Relaxed structures from a DFT study of the reaction Sb (second layer) + Si (top layer) → Sb (top layer) + Si (second layer) (direct exchange between the top two layers; the two bonded atoms swap places directly, with no adatom or vacancy to help) on clean Si(001)-2×1, strained by −3.0% in its plane

They can include metastable forms and reference structures, such as a clean host or a free molecule. Learned potentials proposed many of the starting structures, and made any amorphous part.

A slab (H32SbSi111, net moment 1 μB), relaxed in r2SCAN+rVV10 with the first 64 atoms held:
144
Lattice="14.9135 0 0 0 14.9135 0 0 0 22.5" pbc="T T F"
H 1.864 0.753 6
H 5.593 0.753 6
H 9.321 0.753 6
H 13.049 0.753 6
H 1.864 2.975 6
H 5.593 2.975 6
H 9.321 2.975 6
H 13.049 2.975 6
H 1.864 4.482 6
H 5.593 4.482 6
H 9.321 4.482 6
H 13.049 4.482 6
H 1.864 6.704 6
H 5.593 6.704 6
H 9.321 6.704 6
H 13.049 6.704 6
H 1.864 8.21 6
H 5.593 8.21 6
H 9.321 8.21 6
H 13.049 8.21 6
H 1.864 10.432 6
H 5.593 10.432 6
H 9.321 10.432 6
H 13.049 10.432 6
H 1.864 11.938 6
H 5.593 11.938 6
H 9.321 11.938 6
H 13.049 11.938 6
H 1.864 14.16 6
H 5.593 14.16 6
H 9.321 14.16 6
H 13.049 14.16 6
Si 1.864 1.864 6.993
Si 5.593 1.864 6.993
Si 9.321 1.864 6.993
Si 13.049 1.864 6.993
Si 1.864 5.593 6.993
Si 5.593 5.593 6.993
Si 9.321 5.593 6.993
Si 13.049 5.593 6.993
Si 1.864 9.321 6.993
Si 5.593 9.321 6.993
Si 9.321 9.321 6.993
Si 13.049 9.321 6.993
Si 1.864 13.049 6.993
Si 5.593 13.049 6.993
Si 9.321 13.049 6.993
Si 13.049 13.049 6.993
Si 0 1.864 8.38
Si 3.728 1.864 8.38
Si 7.457 1.864 8.38
Si 11.185 1.864 8.38
Si 0 5.593 8.38
Si 3.728 5.593 8.38
Si 7.457 5.593 8.38
Si 11.185 5.593 8.38
Si 0 9.321 8.38
Si 3.728 9.321 8.38
Si 7.457 9.321 8.38
Si 11.185 9.321 8.38
Si 0 13.049 8.38
Si 3.728 13.049 8.38
Si 7.457 13.049 8.38
Si 11.185 13.049 8.38
Si 3.753 0.001 9.77
Si 7.398 0.001 9.771
Si 11.207 0.001 9.763
Si 14.858 0 9.766
Si 3.768 3.723 9.761
Si 7.432 3.728 9.76
Si 11.232 3.728 9.776
Si 14.876 3.728 9.763
Si 3.743 7.461 9.763
Si 7.408 7.455 9.774
Si 11.216 7.459 9.761
Si 14.849 7.458 9.77
Si 3.799 11.184 9.773
Si 7.445 11.186 9.768
Si 11.243 11.184 9.775
Si 14.9 11.186 9.766
Si 1.846 -0.001 11.065
Si 9.303 -0.001 11.062
Si 1.867 3.726 11.058
Si 9.323 3.726 11.078
Si 1.839 7.464 11.063
Si 9.318 7.479 11.065
Si 1.895 11.185 11.064
Si 9.342 11.172 11.079
Si 5.607 3.691 11.221
Si 5.563 7.489 11.237
Si 13.084 11.183 11.243
Si 13.026 14.91 11.237
Si 13.065 3.738 11.254
Si 13.024 7.46 11.254
Si 5.633 11.174 11.253
Si 5.57 14.909 11.256
Si 1.863 1.866 12.424
Si 9.326 1.858 12.436
Si 1.825 5.591 12.413
Si 9.429 5.609 12.396
Si 1.881 9.324 12.434
Si 1.874 13.049 12.429
Si 9.33 13.05 12.424
Si 9.365 9.318 12.455
Si 5.44 5.577 12.58
Si 5.595 1.86 12.696
Si 13.057 1.859 12.664
Si 13.031 5.598 12.692
Si 5.634 9.324 12.712
Si 13.054 9.328 12.68
Si 5.606 13.04 12.682
Si 13.058 13.051 12.669
Si 0.087 1.743 13.977
Si 7.554 1.68 13.997
Si 3.632 1.988 13.98
Si 11.115 1.963 13.976
Si 3.577 5.468 13.973
Si 11.092 5.547 14.014
Si 0.07 5.715 13.98
Si 0.095 9.203 13.974
Si 7.601 9.198 14.011
Si 3.662 9.445 13.986
Si 11.115 9.402 13.985
Si 3.652 12.932 13.982
Si 11.111 12.934 13.971
Si 7.562 13.148 13.979
Si 0.094 13.164 13.975
Sb 7.503 5.722 14.105
Si 0.98 3.731 14.72
Si 2.728 7.474 14.719
Si 0.998 11.182 14.723
Si 8.507 11.188 14.707
Si 2.739 14.911 14.721
Si 10.197 14.902 14.725
Si 8.605 3.548 14.808
Si 10.465 7.493 15.122
Si 3.182 3.727 15.526
Si 10.794 3.726 15.52
Si 0.529 7.46 15.516
Si 3.2 11.189 15.519
Si 10.699 11.183 15.493
Si 0.537 14.91 15.512
Si 7.997 14.866 15.54
Si 8.131 7.646 15.754

A slab (H32SbSi111, net moment 1 μB), relaxed in r2SCAN+rVV10 with the first 64 atoms held:
144
Lattice="14.9135 0 0 0 14.9135 0 0 0 22.5" pbc="T T F"
H 1.864 0.753 6
H 5.593 0.753 6
H 9.321 0.753 6
H 13.049 0.753 6
H 1.864 2.975 6
H 5.593 2.975 6
H 9.321 2.975 6
H 13.049 2.975 6
H 1.864 4.482 6
H 5.593 4.482 6
H 9.321 4.482 6
H 13.049 4.482 6
H 1.864 6.704 6
H 5.593 6.704 6
H 9.321 6.704 6
H 13.049 6.704 6
H 1.864 8.21 6
H 5.593 8.21 6
H 9.321 8.21 6
H 13.049 8.21 6
H 1.864 10.432 6
H 5.593 10.432 6
H 9.321 10.432 6
H 13.049 10.432 6
H 1.864 11.938 6
H 5.593 11.938 6
H 9.321 11.938 6
H 13.049 11.938 6
H 1.864 14.16 6
H 5.593 14.16 6
H 9.321 14.16 6
H 13.049 14.16 6
Si 1.864 1.864 6.993
Si 5.593 1.864 6.993
Si 9.321 1.864 6.993
Si 13.049 1.864 6.993
Si 1.864 5.593 6.993
Si 5.593 5.593 6.993
Si 9.321 5.593 6.993
Si 13.049 5.593 6.993
Si 1.864 9.321 6.993
Si 5.593 9.321 6.993
Si 9.321 9.321 6.993
Si 13.049 9.321 6.993
Si 1.864 13.049 6.993
Si 5.593 13.049 6.993
Si 9.321 13.049 6.993
Si 13.049 13.049 6.993
Si 0 1.864 8.38
Si 3.728 1.864 8.38
Si 7.457 1.864 8.38
Si 11.185 1.864 8.38
Si 0 5.593 8.38
Si 3.728 5.593 8.38
Si 7.457 5.593 8.38
Si 11.185 5.593 8.38
Si 0 9.321 8.38
Si 3.728 9.321 8.38
Si 7.457 9.321 8.38
Si 11.185 9.321 8.38
Si 0 13.049 8.38
Si 3.728 13.049 8.38
Si 7.457 13.049 8.38
Si 11.185 13.049 8.38
Si 3.777 0.003 9.759
Si 7.431 0 9.759
Si 11.246 0 9.765
Si 14.894 0.002 9.76
Si 3.75 3.729 9.769
Si 7.402 3.73 9.776
Si 11.197 3.727 9.77
Si 14.852 3.727 9.768
Si 3.791 7.454 9.766
Si 7.446 7.463 9.778
Si 11.246 7.459 9.772
Si 14.9 7.455 9.764
Si 3.749 11.184 9.763
Si 7.408 11.182 9.775
Si 11.2 11.183 9.77
Si 14.852 11.184 9.768
Si 1.881 0.002 11.061
Si 9.338 0.014 11.051
Si 1.841 3.73 11.064
Si 9.3 3.75 11.086
Si 1.891 7.453 11.064
Si 9.355 7.469 11.088
Si 1.844 11.183 11.061
Si 9.304 11.159 11.091
Si 5.605 0.015 11.223
Si 13.081 0.008 11.235
Si 13.019 3.724 11.241
Si 5.615 7.441 11.244
Si 13.085 7.442 11.238
Si 5.568 11.177 11.239
Si 13.02 11.18 11.242
Si 5.567 3.736 11.25
Si 1.858 1.865 12.425
Si 9.319 1.864 12.431
Si 1.864 5.591 12.433
Si 1.866 9.32 12.423
Si 1.86 13.049 12.419
Si 9.344 13.053 12.402
Si 9.303 5.616 12.452
Si 9.329 9.325 12.503
Si 5.546 13.064 12.634
Si 5.583 1.862 12.669
Si 13.042 1.863 12.677
Si 5.606 5.59 12.698
Si 13.041 5.58 12.674
Si 5.57 9.309 12.665
Si 13.064 9.305 12.66
Si 13.068 13.058 12.654
Si 7.509 13.058 13.89
Si 11.121 13.197 13.943
Si 3.634 1.748 13.974
Si 11.092 1.745 13.986
Si 0.082 1.981 13.977
Si 7.528 1.99 13.976
Si 0.079 5.468 13.976
Si 7.57 5.522 13.983
Si 3.644 5.711 13.98
Si 11.089 5.692 13.974
Si 11.157 9.12 14.011
Si 3.635 9.194 13.98
Si 7.511 9.26 13.961
Si 0.091 9.432 13.968
Si 0.091 12.93 13.972
Si 3.627 13.174 13.977
Si 0.99 0 14.719
Si 8.487 0.051 14.717
Si 2.735 3.732 14.722
Si 10.158 3.721 14.709
Si 0.984 7.447 14.721
Si 2.737 11.181 14.713
Si 10.396 11.156 14.685
Si 8.119 11.187 15.087
Si 3.192 0.005 15.517
Si 0.531 3.725 15.514
Si 7.958 3.738 15.478
Si 10.696 7.401 15.537
Si 3.187 7.452 15.518
Si 0.533 11.18 15.505
Si 10.682 14.906 15.528
Sb 7.96 7.416 15.689

A slab (H32SbSi111, net moment 1 μB), relaxed in r2SCAN+rVV10 with the first 64 atoms held:
144
Lattice="14.9135 0 0 0 14.9135 0 0 0 22.5" pbc="T T F"
H 1.864 0.753 6
H 5.593 0.753 6
H 9.321 0.753 6
H 13.049 0.753 6
H 1.864 2.975 6
H 5.593 2.975 6
H 9.321 2.975 6
H 13.049 2.975 6
H 1.864 4.482 6
H 5.593 4.482 6
H 9.321 4.482 6
H 13.049 4.482 6
H 1.864 6.704 6
H 5.593 6.704 6
H 9.321 6.704 6
H 13.049 6.704 6
H 1.864 8.21 6
H 5.593 8.21 6
H 9.321 8.21 6
H 13.049 8.21 6
H 1.864 10.432 6
H 5.593 10.432 6
H 9.321 10.432 6
H 13.049 10.432 6
H 1.864 11.938 6
H 5.593 11.938 6
H 9.321 11.938 6
H 13.049 11.938 6
H 1.864 14.16 6
H 5.593 14.16 6
H 9.321 14.16 6
H 13.049 14.16 6
Si 1.864 1.864 6.993
Si 5.593 1.864 6.993
Si 9.321 1.864 6.993
Si 13.049 1.864 6.993
Si 1.864 5.593 6.993
Si 5.593 5.593 6.993
Si 9.321 5.593 6.993
Si 13.049 5.593 6.993
Si 1.864 9.321 6.993
Si 5.593 9.321 6.993
Si 9.321 9.321 6.993
Si 13.049 9.321 6.993
Si 1.864 13.049 6.993
Si 5.593 13.049 6.993
Si 9.321 13.049 6.993
Si 13.049 13.049 6.993
Si 0 1.864 8.38
Si 3.728 1.864 8.38
Si 7.457 1.864 8.38
Si 11.185 1.864 8.38
Si 0 5.593 8.38
Si 3.728 5.593 8.38
Si 7.457 5.593 8.38
Si 11.185 5.593 8.38
Si 0 9.321 8.38
Si 3.728 9.321 8.38
Si 7.457 9.321 8.38
Si 11.185 9.321 8.38
Si 0 13.049 8.38
Si 3.728 13.049 8.38
Si 7.457 13.049 8.38
Si 11.185 13.049 8.38
Si 7.441 0 9.767
Si 11.239 0 9.775
Si 14.892 -0.001 9.765
Si 3.751 3.728 9.766
Si 7.404 3.729 9.768
Si 11.226 3.728 9.757
Si 14.856 3.729 9.771
Si 3.787 7.459 9.766
Si 7.441 7.457 9.767
Si 11.239 7.457 9.775
Si 14.892 7.458 9.765
Si 3.745 11.185 9.767
Si 7.391 11.185 9.769
Si 11.198 11.185 9.768
Si 14.849 11.185 9.769
Si 3.787 14.911 9.766
Si 9.321 3.73 11.04
Si 1.885 0 11.062
Si 9.338 0.01 11.082
Si 1.847 3.728 11.065
Si 1.885 7.456 11.062
Si 9.338 7.451 11.083
Si 1.838 11.184 11.064
Si 9.29 11.186 11.067
Si 13.077 -0.001 11.245
Si 5.571 3.728 11.242
Si 5.621 7.464 11.238
Si 13.077 7.457 11.245
Si 5.56 11.185 11.248
Si 13.017 11.185 11.245
Si 5.62 14.905 11.238
Si 13.029 3.728 11.253
Si 1.868 1.862 12.427
Si 9.366 1.894 12.42
Si 1.868 5.593 12.427
Si 9.363 5.566 12.421
Si 1.863 9.319 12.426
Si 9.316 9.324 12.438
Si 1.863 13.05 12.425
Si 9.316 13.051 12.436
Si 5.58 1.857 12.662
Si 13.051 1.858 12.678
Si 5.579 5.599 12.663
Si 13.05 5.599 12.679
Si 5.594 9.321 12.68
Si 13.049 9.322 12.675
Si 5.594 13.048 12.681
Si 13.05 13.048 12.675
Si 7.562 1.893 13.907
Si 7.559 5.559 13.909
Si 3.642 1.743 13.98
Si 11.096 1.777 13.973
Si 0.09 1.982 13.975
Si 0.09 5.474 13.975
Si 3.641 5.717 13.98
Si 11.095 5.678 13.972
Si 3.64 9.204 13.977
Si 11.1 9.214 13.983
Si 0.087 9.436 13.978
Si 7.538 9.459 13.996
Si 0.087 12.931 13.978
Si 7.538 12.907 13.996
Si 3.639 13.169 13.976
Si 11.099 13.155 13.98
Si 0.993 0 14.72
Si 2.744 3.73 14.72
Si 0.993 7.455 14.721
Si 8.493 7.505 14.714
Si 2.734 11.186 14.719
Si 10.186 11.185 14.732
Si 8.496 14.86 14.71
Si 10.629 3.728 15.133
Si 10.686 0.005 15.492
Si 0.54 3.727 15.51
Si 10.684 7.449 15.491
Si 3.197 7.461 15.519
Si 0.533 11.184 15.513
Si 7.984 11.183 15.544
Si 3.196 14.911 15.518
Sb 8.031 3.725 15.68

A slab (H32SbSi111, net moment 1 μB), relaxed in r2SCAN+rVV10 with the first 64 atoms held:
144
Lattice="14.9135 0 0 0 14.9135 0 0 0 22.5" pbc="T T F"
H 1.864 0.753 6
H 5.593 0.753 6
H 9.321 0.753 6
H 13.049 0.753 6
H 1.864 2.975 6
H 5.593 2.975 6
H 9.321 2.975 6
H 13.049 2.975 6
H 1.864 4.482 6
H 5.593 4.482 6
H 9.321 4.482 6
H 13.049 4.482 6
H 1.864 6.704 6
H 5.593 6.704 6
H 9.321 6.704 6
H 13.049 6.704 6
H 1.864 8.21 6
H 5.593 8.21 6
H 9.321 8.21 6
H 13.049 8.21 6
H 1.864 10.432 6
H 5.593 10.432 6
H 9.321 10.432 6
H 13.049 10.432 6
H 1.864 11.938 6
H 5.593 11.938 6
H 9.321 11.938 6
H 13.049 11.938 6
H 1.864 14.16 6
H 5.593 14.16 6
H 9.321 14.16 6
H 13.049 14.16 6
Si 1.864 1.864 6.993
Si 5.593 1.864 6.993
Si 9.321 1.864 6.993
Si 13.049 1.864 6.993
Si 1.864 5.593 6.993
Si 5.593 5.593 6.993
Si 9.321 5.593 6.993
Si 13.049 5.593 6.993
Si 1.864 9.321 6.993
Si 5.593 9.321 6.993
Si 9.321 9.321 6.993
Si 13.049 9.321 6.993
Si 1.864 13.049 6.993
Si 5.593 13.049 6.993
Si 9.321 13.049 6.993
Si 13.049 13.049 6.993
Si 0 1.864 8.38
Si 3.728 1.864 8.38
Si 7.457 1.864 8.38
Si 11.185 1.864 8.38
Si 0 5.593 8.38
Si 3.728 5.593 8.38
Si 7.457 5.593 8.38
Si 11.185 5.593 8.38
Si 0 9.321 8.38
Si 3.728 9.321 8.38
Si 7.457 9.321 8.38
Si 11.185 9.321 8.38
Si 0 13.049 8.38
Si 3.728 13.049 8.38
Si 7.457 13.049 8.38
Si 11.185 13.049 8.38
Si 3.799 0.001 9.773
Si 7.445 0 9.769
Si 11.243 0.001 9.774
Si 14.899 0 9.766
Si 3.742 3.724 9.763
Si 7.406 3.731 9.773
Si 11.216 3.726 9.761
Si 14.849 3.728 9.769
Si 3.769 7.462 9.761
Si 7.433 7.457 9.761
Si 11.233 7.457 9.776
Si 14.876 7.457 9.763
Si 3.754 11.184 9.77
Si 7.398 11.184 9.771
Si 11.208 11.184 9.762
Si 14.858 11.186 9.766
Si 1.894 0.001 11.064
Si 9.343 0.012 11.08
Si 1.838 3.721 11.064
Si 9.317 3.704 11.062
Si 1.867 7.46 11.058
Si 9.324 7.46 11.078
Si 1.846 11.186 11.065
Si 9.304 11.184 11.06
Si 13.083 0.002 11.244
Si 5.562 3.696 11.236
Si 5.607 7.494 11.222
Si 13.027 11.189 11.237
Si 5.633 0.01 11.253
Si 13.024 3.725 11.254
Si 13.065 7.447 11.254
Si 5.57 11.19 11.256
Si 1.88 1.861 12.435
Si 1.824 5.594 12.414
Si 9.426 5.574 12.393
Si 1.863 9.32 12.424
Si 9.325 9.327 12.438
Si 1.873 13.05 12.429
Si 9.329 13.045 12.422
Si 9.361 1.866 12.456
Si 5.437 5.608 12.581
Si 5.632 1.862 12.711
Si 13.052 1.857 12.681
Si 13.03 5.586 12.693
Si 5.596 9.326 12.696
Si 13.057 9.327 12.663
Si 13.058 13.047 12.669
Si 5.605 13.058 12.684
Si 3.66 1.744 13.986
Si 11.112 1.787 13.987
Si 0.094 1.978 13.974
Si 7.596 1.987 14.013
Si 0.07 5.468 13.982
Si 11.088 5.637 14.012
Si 3.575 5.721 13.975
Si 3.633 9.201 13.98
Si 11.116 9.225 13.976
Si 0.087 9.438 13.976
Si 7.553 9.506 13.999
Si 0.093 12.931 13.975
Si 7.563 12.952 13.977
Si 3.65 13.171 13.982
Si 11.11 13.166 13.97
Sb 7.503 5.463 14.103
Si 0.996 -0.001 14.724
Si 2.728 3.714 14.723
Si 0.98 7.451 14.722
Si 2.737 11.191 14.719
Si 10.196 11.2 14.725
Si 8.505 14.912 14.708
Si 8.601 7.636 14.812
Si 10.465 3.695 15.13
Si 3.199 0 15.519
Si 10.698 0.003 15.492
Si 0.528 3.722 15.516
Si 3.183 7.462 15.527
Si 10.793 7.459 15.516
Si 0.536 11.185 15.512
Si 7.996 11.235 15.54
Si 8.124 3.54 15.753
